Tetragonal Nb8Cu2AlIn from first principles

This crystal was built from Ta4CuGa (I422; itself a constructed crystal) by replacing Ta by Nb, then replacing Ga by In, then replacing 50% of the In by Al in an ordered pattern.

Our DFT code relaxed the cell in r2SCAN, with our DFT code's soft PAW datasets, plane waves to 500 eV, Gaussian smearing of 0.1 eV. A copy was also relaxed with the hybrid HSE06 (our DFT code) and PBEsol (our DFT code).

Computing times, on virtual CPUs of a shared AMD EPYC server
Method | k-points | One run
r2SCAN (our DFT code) | 6×5×5 | 82 s on 1 CPU
PBEsol (our DFT code) | 6×5×5 | 45 s on 1 CPU
SCAN (VASP) | 6×5×5 | not given
r2SCAN-L (VASP) | 6×5×5 | not given
HSE06 (our DFT code) | 6×5×5 | 64 s on 6 CPUs
One run is the wall time to compute the 12-atom cell from scratch, at fixed geometry with those k-points, plus any analysis of its bands, orbitals and charges, which differs between methods.

HSE06 tends to make a metal's bands too wide and its moments too large, so a GGA is often nearer to measurement. The density of states is a broadened average over interpolated bands, and can be 20% or more from the value at the Fermi level itself.

data_Nb8Cu2AlIn
_symmetry_space_group_name_H-M 'P422'
_symmetry_Int_Tables_number 89
_cell_length_a 6.346
_cell_length_b 6.346
_cell_length_c 5.145
_cell_angle_alpha 90
_cell_angle_beta 90
_cell_angle_gamma 90
loop_
_atom_site_label
_atom_site_fract_x
_atom_site_fract_y
_atom_site_fract_z
Cu1 0 0 0
Cu2 0.5 0.5 0.5
Al1 0 0 0.5
In1 0.5 0.5 0
Nb1 0.1435 0.34 0.2576

At 0 K, r2SCAN finds no imaginary vibration at the zone centre. In r2SCAN it is unstable against its elements.

Formation energy (eV/atom): r2SCAN gives 0.041, HSE06 gives 0.074, PBEsol gives 0.075
Volume per atom (Å³): r2SCAN gives 17.27, HSE06 gives 17.15, PBEsol gives 16.87
Bulk modulus (GPa): HSE06 gives 171, PBEsol gives 173
Density of states within 0.4 eV of E_F (states/eV per atom): r2SCAN gives 0.81, HSE06 gives 0.62, PBEsol gives 0.87
Shear modulus (GPa): HSE06 gives 77, PBEsol gives 78

It has no band gap in r2SCAN, and the states at the Fermi level are mainly Nb d. It has none in HSE06 either. The machine-learned potential MACE-MPA-0 disagrees on the shear modulus, giving 34 GPa.